Relaxed structures: amorphous La50Hf40Bi10 oxide

A learned potential made each cell by melting and quenching, and DFT then relaxed it at 0 K.

A cell of the glass, with its volume free (Bi4Hf15La18O63), relaxed in r2SCAN+rVV10:
100
Lattice="11.3391 0 0 0 11.3391 0 0 0 11.3391" pbc="T T T"
Hf 1.977 8.36 0.029
O 1.087 10.266 0.323
La 0.511 2.558 0.45
O 3.835 9.377 0.604
O 4.934 0.833 0.69
O 6.689 9.156 0.659
O 7.849 4.518 0.944
O 5.702 6.531 0.92
La 3.176 5.281 1.15
O 10.374 6.248 1.226
La 8.597 2.372 1.275
O 4.947 3.505 1.462
Bi 8.35 7.667 1.722
O 7.537 0.125 1.917
O 1.81 8.045 1.984
O 2.066 3.127 2.125
Hf 3.735 1.966 2.181
O 9.739 9.222 2.199
La 5.323 10.213 2.324
O 10.565 3.477 2.395
O 2.622 0.304 2.532
La 6.478 5.034 2.646
La 0.612 10.185 2.61
O 10.075 0.551 2.928
O 1.348 5.457 2.954
Hf 10.644 5.688 3.171
O 7.269 8.789 3.331
Hf 8.6 10.495 3.309
O 5.091 0.99 3.424
O 7.655 2.828 3.424
O 4.062 5.561 3.39
O 8.653 6.156 3.354
Hf 1.586 3.65 4.029
O 3.567 2.948 4.2
La 2.402 7.322 4.236
O 11.136 7.368 4.298
O 4.306 9.333 4.342
La 9.995 2.33 4.435
Hf 6.539 1.666 4.649
O 11.004 4.412 4.806
O 7.222 11.08 4.814
La 3.24 0.126 4.875
O 0.995 1.85 4.887
O 6.287 5.752 4.867
O 1.341 9.792 4.865
Hf 4.366 4.682 5.277
O 9.671 10.242 5.267
La 5.994 8.054 5.403
O 2.213 4.84 5.563
O 6.146 3.46 5.676
Hf 10.966 8.704 5.839
O 8.273 1.746 5.966
O 4.144 6.547 5.97
O 5.177 1.2 6.186
Bi 7.798 4.935 6.155
O 1.373 7.625 6.506
Hf 8.336 11.147 6.675
Bi 0.557 5.372 6.914
O 9.636 7.789 7.02
La 0.712 0.933 7.146
O 7.237 9.399 7.181
O 2.809 11.065 7.213
O 4.272 3.944 7.336
O 7.011 6.516 7.292
O 4.214 8.579 7.504
Hf 2.238 9.157 7.545
O 0.296 9.85 7.504
Hf 5.741 2.509 7.612
O 0.326 3.246 7.704
O 9.881 0.429 7.815
Bi 5.296 10.505 7.8
O 7.321 3.766 8.099
O 7.123 0.735 8.191
La 4.309 6.284 8.32
O 2.083 5.548 8.412
Hf 8.225 7.841 8.447
La 9.193 2.374 8.959
O 4.553 1.73 9.104
La 2.434 3.39 9.053
O 1.132 1.14 9.502
O 2.195 9.351 9.479
O 9.153 6.364 9.585
O 6.383 7.363 9.576
O 8.723 9.409 9.625
La 10.896 10.266 9.809
O 5.289 10.073 9.854
O 4.765 4.413 10.092
La 7.195 5.153 10.304
O 0.323 7.608 10.489
O 7.095 2.386 10.619
O 10.054 3.776 10.614
La 3.127 11.313 10.559
O 3.442 7.052 10.713
La 7.353 11.029 10.746
O 9.578 0.839 10.784
Hf 10.83 5.79 10.75
Hf 5.131 2.602 10.933
O 1.224 4.665 11.024
Hf 5.251 8.112 11.07
O 2.99 2.342 11.291

A cell of the glass, with its volume free (Bi3Hf15La19O63), relaxed in r2SCAN+rVV10:
100
Lattice="11.4549 0 0 0 11.4549 0 0 0 11.4549" pbc="T T T"
Hf 10.697 11.032 0.192
Hf 3.795 8.708 0.364
La 0.344 3.579 0.494
O 5.656 7.936 0.528
La 7.293 10.23 0.606
La 9.475 6.925 0.979
O 0.611 9.768 0.982
O 11.372 1.273 1.104
O 4.457 10.447 1.163
O 7.294 5.584 1.295
La 4.631 3.488 1.598
Bi 2.976 0.518 1.727
O 8.461 2.465 1.677
O 9.268 10.925 1.777
Bi 2.28 6.298 1.914
O 10.13 4.75 1.961
O 4.301 5.773 2.103
O 8.057 8.385 2.232
O 2.263 3.44 2.302
O 3.032 8.3 2.319
Bi 6.168 6.96 2.455
Hf 8.151 4.201 2.739
O 4.548 1.432 2.767
O 11.248 7.244 2.834
O 6.739 10.644 3.033
La 10.192 1.374 3.092
O 6.288 3.751 3.148
La 0.952 9.322 3.343
Hf 8.53 9.899 3.561
O 2.528 10.972 3.676
Hf 10.79 5.518 3.758
O 8.696 5.839 3.824
La 6.595 1.524 4.045
O 11.329 3.42 3.957
O 10.576 10.609 3.962
La 4.622 9.902 4.088
O 8.686 2.888 4.269
Hf 1.909 3.665 4.29
O 1.491 5.607 4.266
O 3.77 3.578 4.969
O 8.386 11.369 5.07
O 9.039 8.737 5.181
O 5.356 0.192 5.412
O 6.082 8.937 5.599
O 10.53 5.604 5.74
O 5.865 6.239 5.699
O 0.525 9.232 5.971
Hf 10.267 10.213 5.997
O 1.385 2.721 6.077
La 8.284 6.66 6.12
La 10.069 3.029 6.16
O 3.441 8.84 6.157
O 5.987 2.901 6.281
Hf 4.765 4.692 6.356
La 0.997 6.911 6.469
O 10.791 0.584 6.639
La 3.976 1.55 6.613
O 3.454 6.218 6.793
Hf 4.975 7.715 6.911
La 6.896 10.587 6.987
O 8.56 4.357 7.383
O 3.415 3.773 7.838
O 7.123 7.947 7.828
La 2.397 10.065 7.908
O 9.268 10.206 7.868
O 4.601 10.807 7.86
O 8.282 1.514 7.968
O 0.79 5.043 8.007
Hf 1.351 3.044 8.077
Hf 7.005 3.14 8.07
O 5.861 4.886 8.092
O 9.987 7.45 8.124
O 10.914 2.504 8.447
O 2.543 1.39 8.541
O 1.622 7.926 8.476
Hf 10.068 0.601 8.593
O 5.34 1.964 8.768
O 4.638 7.429 8.932
Hf 8.585 8.556 9.14
La 10.047 5.186 9.174
La 2.83 5.948 9.192
O 7.044 9.932 9.717
O 0.009 10.903 9.692
Hf 3.801 2.895 9.767
O 7.299 3.664 10.048
La 5.025 11.378 10.045
O 1.85 3.605 10.075
La 6.232 6.028 10.126
O 8.402 6.812 10.255
O 3.105 9.763 10.274
La 0.529 8.386 10.409
O 9.303 0.677 10.526
O 4.401 4.541 10.721
O 9.898 3.495 10.841
O 11.278 6.2 10.991
O 9.613 9.167 10.962
Hf 8.241 2.273 11.155
O 3.886 1.729 11.346
O 2.533 7.171 11.336
O 6.723 0.971 11.445

A cell of the glass, with its volume free (Bi4Hf14La18O61), relaxed in r2SCAN+rVV10:
97
Lattice="11.3914 0 0 0 11.3914 0 0 0 11.3914" pbc="T T T"
O 2.506 1.936 0.067
O 5.677 2.905 0.205
O 3.564 4.372 0.337
O 1.08 6.046 0.37
O 10.437 2.596 0.622
Hf 7.996 9.309 0.717
Hf 9.95 0.608 0.758
La 1.178 9.232 0.95
La 1.21 3.575 0.958
O 0.454 0.196 1.202
Bi 8.246 6.02 1.319
Hf 5.283 4.667 1.508
O 10.74 7.94 1.501
La 4.687 8.762 1.584
O 6.545 10.569 1.586
La 4.252 1.145 1.737
O 10.133 5.259 1.946
O 8.509 1.499 1.976
O 9.352 10.372 1.974
O 5.151 6.523 2.209
O 2.85 10.656 2.269
Hf 0.493 6.417 2.366
O 8.109 8.07 2.364
O 2.119 7.662 2.526
O 7.095 4.273 2.628
O 2.325 2.051 2.82
O 4.516 3.704 3.108
O 1.097 4.634 3.069
Hf 1.188 0.44 3.179
Bi 7.556 0.172 3.253
La 9.565 3.381 3.301
Hf 9.992 8.815 3.258
O 0.282 9.934 3.401
O 5.786 1.297 3.472
O 11.034 1.518 3.913
O 4.732 8.905 3.866
O 11.096 7.272 4.018
Hf 6.139 3.188 4.332
La 2.377 9.03 4.427
La 2.536 3.773 4.595
La 5.532 7.033 4.782
O 7.964 2.398 4.883
O 9.114 8.902 5.067
O 1.962 11.344 5.059
O 9.713 4.788 5.214
O 6.522 4.76 5.578
O 3.667 5.716 5.598
O 4.623 2.709 5.751
La 10.322 6.94 6.178
La 11.035 0.996 6.262
O 3.717 8.326 6.33
O 1.618 2.398 6.375
O 1.139 8.035 6.407
La 7.607 10.006 6.458
La 3.476 0.8 6.712
O 6.464 8.064 6.757
La 8.609 3.93 6.888
O 1.326 5.067 6.854
Hf 2.559 6.661 7.05
La 5.037 4.489 7.403
O 5.515 11.023 7.439
O 9.088 0.134 7.494
O 10.697 2.76 7.926
O 0.296 10.999 7.948
Hf 1.319 3.496 8.095
O 9.754 5.73 8.064
O 10.299 8.682 8.064
Bi 4.682 8.987 8.078
Hf 0.925 9.054 8.2
O 2.736 10.107 8.276
O 4.131 6.625 8.352
O 7.025 4.865 8.481
O 2.564 1.826 8.73
O 7.833 9.591 8.799
O 1.475 7.157 8.885
O 5.531 2.704 8.98
O 3.084 4.255 9.017
Hf 9.831 10.486 9.052
Bi 7.244 7.552 9.418
La 6.489 0.413 9.623
O 8.151 2.195 9.673
O 0.398 4.006 9.928
Hf 10.08 2.85 9.985
La 10.719 6.375 10.022
La 1.84 0.16 10.116
O 10.66 0.851 10.125
O 0.228 9.56 10.126
Hf 7.022 3.86 10.185
Hf 3.916 2.773 10.258
La 3.111 6.397 10.533
O 4.462 0.616 10.558
O 8.942 4.527 10.639
O 8.813 7.679 10.925
O 8.734 10.814 10.884
O 6.332 8.705 11.065
O 6.274 5.497 11.186
O 3.127 8.623 11.217

A cell of the glass, with its volume free (Bi4Hf15La18O63), relaxed in r2SCAN+rVV10:
100
Lattice="11.6118 0 0 0 11.6118 0 0 0 11.6118" pbc="T T T"
O 7.728 10.2 0.015
O 10.026 0.789 0.082
O 8.168 2.906 0.147
O 4.321 7.71 0.079
O 2.005 10.884 0.153
La 3.643 0.953 0.364
O 8.628 7.493 0.633
O 10.343 9.848 0.615
O 4.575 10.279 0.647
La 1.703 4.033 0.838
Hf 2.889 9.13 0.761
Hf 9.998 2.62 0.993
O 6.613 5.152 1.016
La 11.381 7.595 0.955
La 0.212 11.385 1.531
O 5.971 0.68 1.758
O 2.248 2.093 1.823
O 2.772 5.731 1.831
Hf 8.505 9.441 1.751
O 11.41 5.623 2.087
O 1.344 9.092 2.06
La 4.907 6.397 2.23
La 6.69 2.973 2.345
O 9.018 3.738 2.468
O 6.664 9.149 2.482
O 11.121 1.94 2.557
La 8.727 6.079 2.612
Hf 5.232 10.604 2.621
O 3.922 8.748 2.793
O 9.777 8.28 2.928
O 8.89 10.95 3.097
O 3.343 11.315 3.102
O 5.252 4.111 3.632
O 6.836 6.683 3.622
Hf 2.346 9.598 3.856
O 0.746 10.892 3.927
Bi 0.879 5.922 4.001
La 1.791 1.491 4.101
O 7.684 2.097 4.262
O 6.071 11.029 4.417
La 9.935 3.01 4.522
O 10.361 5.791 4.646
O 1.236 8.02 4.633
La 10.529 9.582 4.689
Hf 7.962 0.162 4.795
La 6.311 8.448 4.956
O 3.032 3.195 5.228
Bi 5.145 2.858 5.335
O 9.866 0.66 5.539
O 0.402 2.82 5.486
O 3.411 9.677 5.597
O 8.245 9.891 5.624
O 4.846 7.03 6.085
O 1.199 5.608 6.256
O 1.898 0.505 6.435
Hf 9.605 6.324 6.475
O 7.828 7.17 6.484
O 10.48 8.308 6.649
Hf 1.782 3.812 6.724
O 9.088 4.32 6.685
O 7.303 1.133 6.774
O 6.243 3.951 6.823
La 2.765 7.5 6.796
Hf 3.285 10.924 7.158
La 11.318 1.03 7.462
Hf 7.894 2.877 7.611
O 5.341 10.237 7.728
O 3.458 4.146 7.828
La 8.496 9.201 7.775
O 4.298 1.206 7.908
La 5.998 6.103 7.854
O 2.181 9.634 8.091
O 0.702 3.049 8.215
Hf 6.139 0.336 8.293
O 9.954 6.485 8.414
O 9.545 2.333 8.541
O 1.569 6.629 8.69
O 4.28 7.465 8.897
La 0.229 8.435 8.981
O 10.782 10.873 8.952
O 6.555 2.424 9.129
Hf 4.317 2.989 9.142
O 7.863 11.087 9.162
La 10.707 4.323 9.283
O 7.219 7.753 9.301
O 5.191 4.759 9.787
O 8.126 5.035 9.75
O 9.643 8.78 9.889
O 5.332 0.09 10.185
Bi 3.058 6.424 10.253
Hf 8.871 6.925 10.306
La 5.644 9.176 10.316
O 2.968 2.77 10.533
Hf 9.521 10.769 10.514
O 10.743 6.314 10.796
Hf 6.739 4.147 10.93
O 1.708 8.072 11.064
Bi 6.989 0.86 11.375
O 11.238 3.536 11.45
O 5.524 2.61 11.603

A cell of the glass, with its volume free (Bi3Hf15La19O63), relaxed in r2SCAN+rVV10:
100
Lattice="11.4638 0 0 0 11.4638 0 0 0 11.4638" pbc="T T T"
O 6.466 4.413 0.179
O 5.852 8.737 0.271
Hf 4.297 10.148 0.271
La 9.731 8.807 0.431
O 0.578 1.398 0.492
O 7.819 1.818 0.591
O 3.517 3.767 0.811
O 5.679 0.135 0.852
O 2.85 0.164 0.969
O 2.316 6.717 1.053
O 0.198 10.349 1.183
O 9.412 4.079 1.365
La 6.603 6.659 1.418
La 5.351 2.352 1.603
Bi 9.429 0.716 1.713
Hf 10.584 5.723 1.843
O 0.847 4.339 1.876
Hf 2.798 5.138 2.059
La 1.632 8.741 2.155
O 4.055 9.484 2.166
O 8.576 10.163 2.194
Hf 1.472 0.815 2.338
O 10.913 7.698 2.272
O 8.636 6.384 2.597
O 4.663 5.686 2.661
La 6.284 10.445 2.857
O 11.26 1.746 3.188
O 6.45 8.087 3.311
O 8.391 1.521 3.389
O 2.432 2.17 3.443
O 6.451 3.434 3.469
O 5.244 1.009 3.553
O 1.746 10.842 3.722
O 10.88 5.056 3.809
Hf 0.745 3.507 3.899
Bi 4.349 8.034 4.002
O 2.329 4.819 4.114
La 8.961 8.383 4.081
La 8.559 4.512 4.161
O 1.464 8.113 4.531
O 10.461 10.287 4.519
Hf 6.754 1.771 4.744
La 4.721 4.596 4.838
O 4.827 9.907 4.953
La 9.948 1.002 5.149
La 3.513 0.621 5.233
O 7.271 11.309 5.229
Hf 0.732 9.767 5.308
O 9.344 6.481 5.532
O 11.393 3.098 5.69
O 6.912 5.155 5.713
O 4.643 6.722 5.701
O 5.323 2.551 5.917
O 8.221 2.637 5.987
O 7.51 8.503 5.991
La 0.306 6.515 6.073
O 1.629 11.084 6.531
O 11.167 8.658 6.623
Hf 6.23 10.045 6.579
Hf 7.781 6.646 6.848
O 4.923 0.117 7.092
O 10.458 0.716 7.39
O 2.721 1.902 7.375
O 2.219 6.884 7.634
La 6.518 3.69 7.699
Bi 2.01 4.068 7.703
O 4.161 4.683 7.679
Hf 4.237 6.874 7.668
O 5.125 8.697 7.678
La 9.904 3.25 7.89
Hf 0.924 0.768 8.069
O 8.557 5.115 8.052
O 11.24 5.614 8.234
O 6.206 6.229 8.232
O 7.37 10.359 8.23
La 9.783 9.767 8.317
O 8.644 7.668 8.437
Hf 4.098 0.901 8.713
O 0.518 2.641 8.774
O 5.132 2.389 9.444
O 7.928 2.549 9.386
O 0.185 10.849 9.377
O 2.348 0.666 9.633
Hf 9.773 6.262 9.56
La 6.542 8.31 9.563
O 2.172 4.645 9.771
O 4.11 6.896 9.779
O 10.818 8.094 9.861
O 4.888 10.869 9.858
La 1.622 7.164 10.001
O 9.847 4.163 10.141
La 7.122 0.409 10.155
La 4.459 4.663 10.261
O 8.811 10.381 10.552
O 8.328 6.854 11.046
Hf 1.267 11.095 11.041
La 0.512 3.575 11.07
O 2.41 9.373 11.112
Hf 8.244 3.595 11.238
O 11.166 5.992 11.352

A cell of the glass, with its volume free (Bi4Hf14La18O61), relaxed in r2SCAN+rVV10:
97
Lattice="11.4441 0 0 0 11.4441 0 0 0 11.4441" pbc="T T T"
Hf 7.12 5.503 0.011
Hf 9.037 8.341 0.055
La 1.218 8.361 0.161
O 5.37 10.013 0.327
Bi 9.441 3.022 0.932
O 7.465 3.816 1.072
O 6.206 6.857 1.168
O 8.844 6.576 1.41
O 10.563 8.646 1.421
O 7.823 9.25 1.421
La 1.149 1.305 1.452
La 2.44 4.95 1.673
O 3.206 8.245 1.662
La 3.721 10.579 1.663
O 1.247 10.353 1.782
O 9.739 11.206 1.904
La 5.426 2.546 1.961
O 0.845 6.59 2.073
O 4.683 4.64 2.228
O 6.913 0.67 2.307
O 0.672 3.434 2.472
O 3.315 1.379 2.675
Hf 10.432 7.003 2.7
Hf 7.065 7.582 2.819
Hf 11.07 10.191 3.015
Hf 8.094 10.65 2.957
O 8.892 8.077 3.621
O 6.57 9.478 3.646
O 5.108 7.356 3.812
La 2.472 7.828 3.778
O 0.484 0.373 3.887
O 7.163 5.841 3.922
O 0.065 8.42 3.997
O 3.719 9.988 4.032
Hf 5.053 5.338 4.12
O 6.008 3.245 4.191
O 2.971 5.49 4.157
Hf 0.034 3.817 4.29
O 10.406 5.566 4.283
O 9.4 10.687 4.527
O 9.919 2.744 4.736
La 2.614 0.422 4.902
Hf 5.284 9.026 5.146
La 8.031 4.11 5.208
Bi 6.137 1.318 5.495
O 1.252 3.044 5.602
La 9.265 7.432 5.811
O 4.206 1.765 5.947
La 10.699 0.707 6.026
O 3.659 8.312 6.145
O 5.096 5.157 6.155
O 6.813 8.099 6.216
O 5.579 10.612 6.412
La 3.245 3.665 6.733
O 1.324 11.429 6.763
O 8.37 5.557 6.946
O 6.964 2.624 6.978
Bi 1.955 6.955 7.246
O 11.113 7 7.484
O 9.925 10.615 7.807
La 6.164 6.463 7.851
La 7.51 9.959 7.873
O 8.945 8.136 8.034
O 10.506 1.758 8.245
O 1.391 8.815 8.209
La 3.957 9.548 8.219
O 2.028 4.965 8.403
O 3.77 6.91 8.602
Hf 10.787 8.86 8.591
O 2.204 2.239 8.767
O 4.761 3.464 8.803
O 4.14 0.337 8.909
O 7.696 0.751 8.946
Hf 6.746 2.637 9.025
La 9.603 5.779 9.034
O 5.911 8.69 8.973
La 1.651 11.357 9.156
Bi 0.326 3.158 9.326
Hf 9.825 0.401 9.646
O 7.6 4.299 9.584
Hf 3.496 5.145 9.827
O 11.249 10.325 10.044
Hf 3.847 1.927 10.067
O 10.635 7.682 10.256
O 8.681 9.986 10.277
O 5.414 5.68 10.358
O 8.027 6.921 10.358
O 2.88 9.468 10.424
O 0.094 1.468 10.65
O 5.78 1.959 10.791
O 10.208 4.282 10.884
O 8.834 1.561 11.028
O 3.06 3.621 11.144
La 4.677 7.929 11.14
O 2.647 6.334 11.152
La 7.038 11.336 11.321
O 2.842 0.808 11.385
